Relaxed surfaces of W7Mo (R-3m)

Miller indices refer to the conventional cell with roughly a = 9.0 Å, c = 11.0 Å. A slab's termination, or an adsorbate's site, needn't be the most stable one. Unless it was free, the lattice is the bulk crystal's, which may come from another functional.

A (01-12) slab with C added as an adsorbate (1 C, 4 Mo and 28 W atoms), relaxed in RPBE with the first 16 atoms held:
33
Lattice="6.3881 0 0 0 9.0341 0 0 0 21.519" pbc="T T F"
W 2.396 0 6.194
W 5.589 0 6.199
W 0.793 2.252 6.195
W 3.998 2.256 6.194
Mo 2.396 4.517 6.179
W 5.591 4.517 6.2
W 0.793 6.782 6.195
W 3.998 6.778 6.194
W 0.799 0 8.377
Mo 3.992 0 8.376
W 2.397 2.259 8.372
W 5.587 2.256 8.376
W 0.799 4.517 8.368
W 3.992 4.517 8.37
W 2.397 6.775 8.372
W 5.587 6.778 8.376
Mo 2.394 0 10.614
W 5.585 0 10.552
W 5.591 4.517 10.648
W 0.804 2.251 10.658
W 3.986 2.255 10.661
W 2.396 4.517 10.666
W 0.804 6.783 10.658
W 3.986 6.779 10.661
W 0.697 0 12.821
W 4.09 0 12.82
W 5.591 2.306 12.817
W 0.839 4.518 12.822
Mo 3.954 4.518 12.84
W 5.591 6.729 12.816
W 2.39 2.184 12.906
W 2.39 6.852 12.906
C 2.394 0.001 13.891

A (01-12) slab with C added as an adsorbate (1 C, 4 Mo and 28 W atoms), relaxed in RPBE with the first 16 atoms held:
33
Lattice="6.3881 0 0 0 9.0341 0 0 0 21.519" pbc="T T F"
W 2.396 0 6.194
W 5.589 0 6.199
W 0.793 2.252 6.195
W 3.998 2.256 6.194
Mo 2.396 4.517 6.179
W 5.591 4.517 6.2
W 0.793 6.782 6.195
W 3.998 6.778 6.194
W 0.799 0 8.377
Mo 3.992 0 8.376
W 2.397 2.259 8.372
W 5.587 2.256 8.376
W 0.799 4.517 8.368
W 3.992 4.517 8.37
W 2.397 6.775 8.372
W 5.587 6.778 8.376
W 0.801 2.259 10.64
W 0.8 6.777 10.562
W 3.99 6.774 10.625
W 3.991 2.26 10.658
W 2.397 4.522 10.661
W 5.589 4.523 10.663
Mo 2.397 9.031 10.658
W 5.585 9.032 10.657
W 0.804 0.036 12.804
W 2.429 2.267 12.823
W 5.56 2.263 12.822
W 0.8 4.483 12.82
W 2.336 6.777 12.832
W 5.655 6.78 12.831
Mo 3.993 4.556 12.918
W 3.995 9.001 12.91
C 3.996 6.919 13.948

A (11-20) slab with C added as an adsorbate (1 C, 4 Mo and 28 W atoms), relaxed in RPBE with the first 16 atoms held:
33
Lattice="6.3881 0 0 0.0003 9.0342 0 0 0 21.5172" pbc="T T F"
W 0.794 1.128 6.202
W 3.999 1.126 6.199
Mo 2.387 3.381 6.187
W 5.593 3.387 6.207
W 0.795 5.647 6.207
Mo 4.002 5.653 6.187
W 2.389 7.908 6.199
W 5.595 7.906 6.202
W 2.397 1.129 8.38
W 5.589 1.129 8.38
W 0.8 3.388 8.377
W 3.992 3.388 8.377
W 2.397 5.646 8.377
W 5.589 5.646 8.377
W 0.8 7.905 8.38
W 3.992 7.905 8.38
W 5.586 3.385 10.648
Mo 2.397 7.906 10.621
W 5.588 7.906 10.561
W 0.804 1.121 10.666
Mo 3.989 1.12 10.666
W 2.396 3.386 10.664
W 0.803 5.655 10.667
W 3.986 5.654 10.665
W 5.583 1.176 12.822
W 0.836 3.384 12.833
W 3.947 3.388 12.835
W 5.586 5.598 12.824
W 0.694 7.907 12.832
W 4.085 7.904 12.831
W 2.39 1.06 12.915
W 2.392 5.713 12.913
C 2.39 7.897 13.899

A (11-20) slab with C added as an adsorbate (1 C, 4 Mo and 28 W atoms), relaxed in RPBE with the first 16 atoms held:
33
Lattice="6.3881 0 0 0.0003 9.0342 0 0 0 21.5172" pbc="T T F"
W 2.397 1.131 6.199
W 5.589 1.125 6.199
W 0.798 3.384 6.198
W 3.994 3.389 6.197
W 2.395 5.645 6.197
W 5.591 5.65 6.198
W 0.8 7.909 6.199
W 3.991 7.904 6.199
W 0.8 1.128 8.38
Mo 3.992 1.129 8.38
W 2.397 3.386 8.38
W 5.589 3.386 8.38
W 0.8 5.648 8.38
W 3.992 5.648 8.38
Mo 2.396 7.906 8.38
W 5.589 7.907 8.38
W 2.396 1.133 10.628
W 5.586 1.129 10.562
W 0.8 3.384 10.667
W 3.99 3.386 10.669
W 2.396 5.645 10.671
W 5.59 5.644 10.651
W 0.803 7.908 10.661
W 3.989 7.904 10.664
W 0.733 1.129 12.833
W 4.055 1.128 12.831
W 5.591 3.423 12.823
W 0.829 5.639 12.823
Mo 3.964 5.642 12.841
W 5.593 7.868 12.81
Mo 2.388 3.334 12.924
W 2.391 7.948 12.915
C 2.395 0.995 13.947

A (31-42) slab (12 Mo and 84 W atoms), relaxed in r2SCAN:
96
Lattice="6.3332 0 0 0.0005 20.0273 0 0 0 25.7576" pbc="T T F"
Mo 3.956 3.107 7.534
W 0.792 3.054 7.57
W 2.376 8.076 7.561
W 5.54 8.07 7.566
W 0.788 13.084 7.578
W 3.963 13.078 7.578
W 2.377 18.108 7.574
W 5.539 18.078 7.579
Mo 2.373 14.949 8.347
W 2.377 4.945 8.383
W 5.539 4.944 8.382
W 0.791 9.957 8.376
W 3.959 9.955 8.374
W 5.543 14.971 8.384
W 0.791 19.987 8.379
W 3.959 19.981 8.383
Mo 3.955 17.016 9.347
W 2.377 1.995 9.353
W 5.539 1.995 9.355
W 0.793 7.002 9.358
W 3.957 6.999 9.355
W 2.375 12.004 9.361
W 5.542 12.004 9.358
W 0.796 17.016 9.356
W 0.792 4.013 10.39
W 3.958 4.015 10.389
Mo 2.376 9.022 10.39
W 5.541 9.021 10.388
W 0.793 14.028 10.386
W 3.958 14.03 10.384
W 2.377 19.037 10.391
W 5.539 19.033 10.389
W 0.793 1.016 11.376
W 3.957 1.017 11.375
W 2.376 6.023 11.376
W 5.541 6.021 11.377
W 0.793 11.028 11.375
Mo 3.958 11.029 11.372
W 2.377 16.033 11.369
W 5.54 16.034 11.372
Mo 2.376 3.011 12.376
W 5.54 3.01 12.379
W 0.793 8.017 12.378
W 3.957 8.015 12.376
W 2.376 13.022 12.377
W 5.54 13.021 12.379
W 0.793 18.028 12.378
W 3.958 18.027 12.378
W 0.793 5.001 13.378
Mo 3.958 5 13.382
W 2.376 10.012 13.38
W 5.541 10.01 13.379
W 0.794 15.017 13.378
W 3.957 15.017 13.381
W 2.377 20.023 13.382
W 5.541 20.022 13.38
W 0.792 1.99 14.381
W 3.958 1.988 14.381
W 2.376 6.994 14.383
W 5.541 6.995 14.382
W 0.794 12.004 14.386
W 3.957 12.005 14.389
Mo 2.376 17.009 14.386
W 5.541 17.011 14.382
W 2.376 3.996 15.369
W 5.542 3.998 15.368
W 0.795 9.005 15.368
W 3.957 9.002 15.367
W 2.376 14.008 15.374
W 5.541 14.01 15.371
W 0.793 19.017 15.37
Mo 3.958 19.016 15.367
W 2.376 1.012 16.403
W 5.54 1.009 16.399
W 0.794 6.016 16.403
W 3.956 6.016 16.405
Mo 2.379 11.023 16.411
W 5.538 11.023 16.402
W 0.792 16.034 16.399
W 3.959 16.034 16.397
W 0.794 3.067 17.376
W 3.957 3.066 17.375
W 2.375 8.058 17.375
W 5.543 8.052 17.379
W 0.79 13.068 17.374
Mo 3.961 13.089 17.41
W 2.375 18.083 17.384
W 5.543 18.081 17.381
Mo 2.378 4.904 18.224
W 5.541 4.957 18.187
W 3.957 9.93 18.184
W 0.795 9.96 18.179
W 2.371 14.96 18.18
W 5.546 14.955 18.179
W 0.794 19.968 18.191
W 3.958 19.962 18.197

A (21-34) slab (12 Mo and 84 W atoms), relaxed in r2SCAN with the first 32 atoms held:
96
Lattice="6.3332 0 0 -0.0003 20.0271 0 0 0 25.7571" pbc="T T F"
W 0.792 4.505 11.377
W 3.957 4.505 11.377
W 2.376 9.512 11.377
W 5.54 9.512 11.377
W 0.792 14.521 11.376
W 3.957 14.521 11.375
W 2.376 19.528 11.375
W 5.54 19.528 11.376
Mo 2.375 2.503 12.377
W 5.54 2.503 12.376
W 0.792 7.511 12.379
Mo 3.958 7.51 12.378
W 2.376 12.518 12.379
W 5.54 12.518 12.379
W 0.792 17.523 12.376
W 3.957 17.523 12.376
W 0.792 0.502 13.378
W 3.957 0.502 13.378
W 2.376 5.509 13.378
W 5.54 5.509 13.378
W 0.792 10.513 13.379
W 3.957 10.513 13.38
W 2.376 15.52 13.38
W 5.54 15.52 13.379
W 0.792 3.504 14.379
W 3.957 3.504 14.379
Mo 2.375 8.511 14.38
W 5.54 8.511 14.379
W 0.792 13.519 14.382
Mo 3.957 13.519 14.381
W 2.375 18.526 14.381
W 5.54 18.526 14.381
W 0.794 2.45 7.566
W 3.956 2.445 7.561
W 2.378 7.436 7.564
W 5.539 7.469 7.57
W 3.962 12.444 7.576
W 0.785 12.482 7.581
W 2.371 17.466 7.572
W 5.547 17.473 7.577
Mo 3.959 15.6 8.35
W 2.374 0.564 8.379
W 5.542 0.566 8.378
W 0.791 5.568 8.38
W 3.959 5.566 8.382
Mo 2.375 10.588 8.355
W 5.543 10.568 8.388
W 0.791 15.579 8.386
W 2.376 3.524 9.356
W 5.54 3.524 9.357
W 0.796 8.531 9.356
W 3.954 8.531 9.356
W 2.379 13.539 9.361
W 5.536 13.539 9.358
W 0.792 18.546 9.358
W 3.957 18.545 9.361
W 0.792 1.505 10.389
Mo 3.958 1.503 10.391
W 2.375 6.508 10.392
W 5.541 6.512 10.391
W 0.792 11.518 10.387
W 3.958 11.514 10.388
Mo 2.374 16.523 10.389
W 5.54 16.524 10.385
W 2.377 1.499 15.368
W 5.539 1.497 15.367
W 0.792 6.504 15.368
W 3.957 6.506 15.369
W 2.376 11.515 15.369
W 5.54 11.513 15.367
W 0.794 16.52 15.365
W 3.955 16.521 15.368
W 2.376 4.483 16.401
W 5.539 4.485 16.398
W 0.791 9.49 16.397
W 3.958 9.487 16.4
Mo 2.374 14.498 16.406
W 5.541 14.498 16.397
W 0.794 19.508 16.4
Mo 3.957 19.506 16.406
W 0.793 2.438 17.377
W 3.954 2.43 17.372
W 2.376 7.43 17.379
W 5.538 7.432 17.377
W 0.789 12.447 17.382
W 3.96 12.445 17.383
W 2.373 17.459 17.376
W 5.543 17.466 17.38
W 5.536 0.537 18.174
Mo 2.371 0.59 18.214
W 0.792 5.54 18.184
Mo 3.956 5.589 18.221
W 2.376 10.56 18.186
W 5.539 10.563 18.186
W 0.794 15.575 18.175
W 3.955 15.572 18.177

A (12-32) slab (8 Mo and 56 W atoms), relaxed in r2SCAN:
64
Lattice="8.9565 0 0 0.0002 10.9693 0 0 0 23.7923" pbc="T T F"
Mo 1.123 5.876 7.531
W 1.123 0.38 7.559
W 5.596 0.37 7.551
W 1.111 3.114 7.552
W 5.607 3.118 7.566
W 5.595 5.863 7.555
W 1.117 8.618 7.552
W 5.601 8.606 7.553
Mo 3.358 1.346 8.641
W 7.837 1.348 8.646
W 3.358 4.086 8.648
W 3.355 6.833 8.648
W 7.841 6.835 8.643
W 3.359 9.574 8.647
W 7.838 9.583 8.646
W 7.837 4.093 8.654
Mo 5.599 2.318 9.949
W 1.12 5.059 9.942
W 1.119 2.318 9.955
W 5.597 5.059 9.958
W 1.117 7.798 9.953
W 5.601 7.799 9.957
W 1.12 10.542 9.961
W 5.598 10.544 9.956
W 3.359 0.468 11.221
W 7.837 0.466 11.226
W 3.361 3.209 11.22
W 7.835 3.208 11.227
W 3.358 5.952 11.222
W 7.839 5.953 11.224
W 3.358 8.693 11.225
Mo 7.837 8.692 11.225
W 1.118 1.36 12.568
W 5.599 1.36 12.57
W 1.122 4.105 12.566
W 5.596 4.104 12.572
W 1.12 6.847 12.566
W 5.598 6.845 12.572
Mo 1.12 9.59 12.568
W 5.599 9.59 12.568
W 3.36 2.254 13.834
Mo 3.358 4.995 13.843
W 7.838 4.995 13.837
W 3.359 7.738 13.837
W 7.837 7.74 13.832
W 3.356 10.483 13.835
W 7.84 10.484 13.839
W 7.837 2.254 13.85
W 1.116 0.478 15.15
W 5.602 0.48 15.145
W 1.119 3.22 15.139
W 5.599 3.227 15.144
W 1.119 5.965 15.146
W 1.119 8.699 15.146
W 5.599 8.709 15.145
Mo 5.599 5.967 15.151
W 3.362 1.45 16.237
W 3.35 4.195 16.226
W 7.846 4.199 16.24
W 3.361 6.943 16.242
W 7.834 6.933 16.233
W 3.356 9.676 16.239
W 7.84 9.664 16.24
Mo 7.834 1.437 16.261

A (21-31) slab (8 Mo and 56 W atoms), relaxed in r2SCAN with the first 20 atoms held:
64
Lattice="6.3332 0 0 0.0004 14.1615 0 0 0 26.0709" pbc="T T F"
Mo 2.376 6.019 11.619
W 5.541 6.02 11.619
W 2.376 13.1 11.617
W 5.541 13.1 11.618
W 0.793 1.062 12.328
W 3.957 1.062 12.328
W 0.793 8.142 12.326
Mo 3.958 8.142 12.327
W 2.376 3.186 13.036
W 5.541 3.186 13.036
W 2.376 10.266 13.035
W 5.541 10.266 13.035
W 0.793 5.311 13.742
W 3.957 5.311 13.742
W 0.793 12.393 13.743
W 3.958 12.393 13.743
W 2.376 7.435 14.45
W 5.541 7.435 14.45
Mo 2.375 0.355 14.451
W 5.541 0.356 14.452
W 2.376 7.542 7.58
W 5.541 7.542 7.579
W 3.956 2.576 8.248
W 0.788 9.521 8.16
W 3.963 9.519 8.159
W 0.794 2.543 8.259
W 2.374 4.525 8.802
W 5.543 4.526 8.804
Mo 2.37 11.642 8.856
W 5.545 11.638 8.875
W 0.792 6.71 9.473
W 3.959 6.707 9.472
W 0.788 13.782 9.522
Mo 3.964 13.785 9.507
W 2.377 1.738 10.182
W 5.54 1.74 10.182
W 2.376 8.855 10.237
W 5.541 8.853 10.241
W 0.793 3.899 10.922
W 3.957 3.9 10.922
W 0.793 10.983 10.91
W 3.958 10.984 10.91
W 0.793 2.467 15.159
Mo 3.957 2.469 15.161
W 0.792 9.556 15.152
W 3.958 9.555 15.153
W 2.376 4.596 15.834
W 5.541 4.6 15.834
W 2.378 11.714 15.885
W 5.538 11.715 15.89
W 0.796 6.742 16.597
W 3.955 6.744 16.597
W 0.791 13.82 16.566
W 3.959 13.833 16.556
W 2.374 1.807 17.203
W 5.543 1.806 17.2
W 5.541 8.927 17.254
Mo 2.378 8.954 17.285
W 0.788 10.914 17.798
Mo 3.961 10.865 17.839
W 0.792 3.929 17.917
W 3.96 3.931 17.918
W 2.376 5.899 18.496
W 5.541 5.93 18.488

A (11-23) slab (8 Mo and 56 W atoms), relaxed in r2SCAN with the first 20 atoms held:
64
Lattice="6.3332 0 0 -0.0001 14.1613 0 0 0 26.071" pbc="T T F"
W 2.376 0.353 11.619
W 5.54 0.353 11.619
Mo 2.375 7.435 11.618
W 5.54 7.434 11.617
W 0.792 5.312 12.327
W 3.957 5.312 12.327
W 0.792 12.392 12.328
Mo 3.957 12.391 12.328
W 2.376 3.187 13.036
W 5.54 3.187 13.036
W 2.376 10.268 13.035
W 5.54 10.268 13.035
W 0.792 1.061 13.744
W 3.957 1.061 13.744
W 0.792 8.142 13.742
W 3.957 8.142 13.742
W 5.54 13.099 14.45
W 2.376 6.017 14.452
W 5.54 6.017 14.452
Mo 2.375 13.099 14.451
W 2.377 12.973 7.572
W 5.541 13.005 7.58
W 0.791 11.007 8.159
W 3.96 11.007 8.158
W 0.786 3.829 8.269
W 3.962 3.79 8.258
W 5.543 1.834 8.814
Mo 2.374 1.859 8.783
W 2.372 8.888 8.868
W 5.546 8.887 8.872
W 0.792 6.747 9.514
Mo 3.961 6.748 9.495
W 0.796 13.821 9.472
W 3.955 13.823 9.471
W 2.377 4.632 10.186
W 5.539 4.634 10.181
W 2.376 11.677 10.239
W 5.541 11.681 10.238
W 0.792 2.474 10.92
W 3.958 2.472 10.92
W 0.793 9.548 10.914
W 3.957 9.547 10.914
W 0.793 10.977 15.15
W 0.792 3.903 15.163
Mo 3.958 3.902 15.164
W 3.956 10.978 15.151
W 2.376 1.775 15.836
W 5.54 1.773 15.832
W 2.377 8.818 15.89
W 5.537 8.82 15.89
W 3.962 6.697 16.548
W 0.787 6.71 16.558
W 0.791 13.788 16.596
W 3.958 13.787 16.595
Mo 2.371 4.565 17.216
W 5.541 4.558 17.197
W 2.376 11.592 17.266
W 5.538 11.593 17.264
W 0.793 9.618 17.809
W 0.787 2.436 17.916
W 3.961 2.435 17.917
Mo 3.955 9.666 17.851
W 2.376 0.456 18.488
W 5.539 0.454 18.489

A (32-51) slab (12 Mo and 84 W atoms), relaxed in r2SCAN:
96
Lattice="6.3332 0 0 0.0007 22.8347 0 0 0 24.8427" pbc="T T F"
W 3.958 8.276 7.542
Mo 3.96 19.699 7.517
W 0.791 8.234 7.557
W 0.79 19.656 7.562
W 2.374 10.298 7.896
W 5.542 10.301 7.899
W 2.375 21.709 7.903
W 5.542 21.707 7.904
W 0.787 1.077 8.339
W 3.964 1.071 8.334
W 0.792 12.498 8.338
W 3.958 12.497 8.334
Mo 2.37 3.275 8.74
W 5.543 3.273 8.767
W 2.374 14.702 8.763
W 5.543 14.698 8.764
W 0.788 5.457 9.139
Mo 3.964 5.459 9.121
W 0.793 16.879 9.131
W 3.958 16.872 9.14
W 2.377 7.663 9.535
W 5.539 7.663 9.534
W 2.379 19.08 9.532
W 5.538 19.081 9.533
W 0.794 9.891 10.041
W 3.957 9.893 10.04
W 0.793 21.303 10.045
W 3.958 21.304 10.042
W 2.375 0.669 10.445
W 5.542 0.665 10.447
Mo 2.376 12.088 10.443
W 5.54 12.089 10.447
W 0.792 2.874 10.88
W 3.958 2.872 10.878
W 0.794 14.292 10.888
Mo 3.957 14.293 10.887
W 2.375 5.056 11.297
W 5.542 5.057 11.301
W 2.378 16.475 11.313
W 5.539 16.476 11.309
W 0.793 7.247 11.762
W 3.958 7.247 11.76
W 0.794 18.664 11.761
W 3.957 18.666 11.763
W 2.376 9.437 12.199
W 5.541 9.436 12.199
Mo 2.376 20.854 12.198
W 5.541 20.853 12.201
W 0.793 0.225 12.642
Mo 3.958 0.225 12.644
W 0.792 11.643 12.644
W 3.958 11.641 12.644
W 2.376 2.412 13.08
W 5.54 2.414 13.081
W 2.376 13.831 13.082
W 5.541 13.831 13.081
W 0.794 4.602 13.533
W 3.956 4.603 13.53
W 0.792 16.021 13.542
W 3.958 16.022 13.546
Mo 2.376 6.786 13.956
W 5.54 6.786 13.955
W 2.376 18.206 13.965
W 5.542 18.205 13.963
W 0.793 8.99 14.396
Mo 3.957 8.99 14.4
W 0.792 20.413 14.396
W 3.959 20.409 14.398
W 2.377 11.185 14.802
W 5.54 11.188 14.802
W 2.377 22.609 14.801
W 5.542 22.61 14.798
W 0.796 1.997 15.309
W 3.955 1.999 15.31
W 0.794 13.415 15.308
W 3.957 13.415 15.308
W 2.375 4.206 15.703
W 5.541 4.199 15.711
Mo 2.37 15.619 15.721
W 5.546 15.621 15.704
W 0.791 6.38 16.079
W 3.959 6.376 16.079
W 0.79 17.805 16.076
Mo 3.964 17.803 16.102
W 2.376 8.582 16.509
W 5.541 8.58 16.505
W 2.37 20.007 16.508
W 5.547 20.001 16.503
W 0.792 10.778 16.944
W 3.96 10.781 16.947
W 0.793 22.206 16.939
W 3.959 22.204 16.939
Mo 2.373 1.38 17.326
W 5.543 1.422 17.28
W 2.375 12.802 17.301
W 5.543 12.845 17.285

A (22-43) slab (12 Mo and 84 W atoms), relaxed in r2SCAN with the first 36 atoms held:
96
Lattice="8.9565 0 0 4.4784 14.8525 0 0 0 26.1997" pbc="T T F"
W 1.12 3.04 11.19
W 5.598 3.037 11.192
W 3.36 10.464 11.189
W 7.836 10.464 11.189
W 5.599 5.738 11.667
Mo 10.076 5.738 11.667
W 7.837 13.166 11.668
W 12.315 13.164 11.669
Mo 3.359 1.013 12.145
W 7.836 1.013 12.146
W 5.598 8.44 12.143
W 10.076 8.437 12.144
W 3.359 3.711 12.622
W 7.837 3.714 12.621
W 5.597 11.14 12.623
W 10.078 11.14 12.623
W 3.358 6.413 13.099
W 7.839 6.413 13.099
W 5.598 13.839 13.101
W 10.076 13.842 13.1
W 1.121 1.687 13.576
Mo 5.597 1.688 13.577
W 3.359 9.116 13.577
W 7.837 9.113 13.578
W 5.598 4.387 14.054
W 10.076 4.389 14.053
W 7.836 11.815 14.055
Mo 12.316 11.815 14.055
W 5.599 7.089 14.532
W 10.075 7.089 14.533
W 7.837 14.516 14.53
W 12.316 14.513 14.531
W 3.36 2.362 15.008
W 7.836 2.363 15.008
W 5.598 9.791 15.009
W 10.076 9.788 15.011
W 3.359 3.681 7.579
W 7.837 3.663 7.571
W 3.356 6.288 8.019
W 7.839 6.286 8.033
W 5.597 13.902 8.044
Mo 10.077 13.935 8.01
W 1.12 1.605 8.417
W 5.598 1.599 8.421
Mo 3.36 9.035 8.468
W 7.835 9.02 8.49
W 5.599 4.341 8.794
W 10.075 4.342 8.792
W 7.842 11.71 8.919
W 12.308 11.719 8.926
W 10.075 7.053 9.249
W 5.599 7.04 9.253
W 7.841 14.481 9.253
W 12.312 14.481 9.257
W 3.358 2.342 9.727
W 7.837 2.343 9.727
Mo 5.594 9.768 9.729
W 10.081 9.77 9.733
Mo 7.841 5.083 10.248
W 5.599 12.475 10.189
W 10.076 12.479 10.185
W 3.355 5.083 10.253
W 1.121 0.353 10.745
W 5.596 0.351 10.741
W 3.36 7.786 10.707
W 7.836 7.782 10.718
W 3.358 5.045 15.46
W 7.839 5.045 15.455
Mo 5.598 12.471 15.484
W 10.077 12.474 15.479
W 1.12 0.315 15.949
W 5.598 0.32 15.946
W 3.356 7.776 16.014
Mo 7.839 7.776 16.025
W 1.122 3.055 16.473
W 5.596 3.059 16.479
W 3.361 10.484 16.456
W 7.836 10.485 16.456
W 5.605 5.769 16.926
W 10.07 5.764 16.929
W 7.836 13.204 16.955
W 12.317 13.199 16.957
W 5.592 8.55 17.282
Mo 10.085 8.554 17.29
W 3.361 1.05 17.403
W 7.836 1.051 17.398
W 5.597 11.243 17.702
W 10.079 11.247 17.71
Mo 3.358 3.799 17.795
W 7.839 3.78 17.789
W 3.366 6.335 18.147
W 7.832 6.331 18.153
W 5.599 13.96 18.191
W 10.076 13.954 18.18
W 1.11 1.714 18.625
W 5.608 1.715 18.628
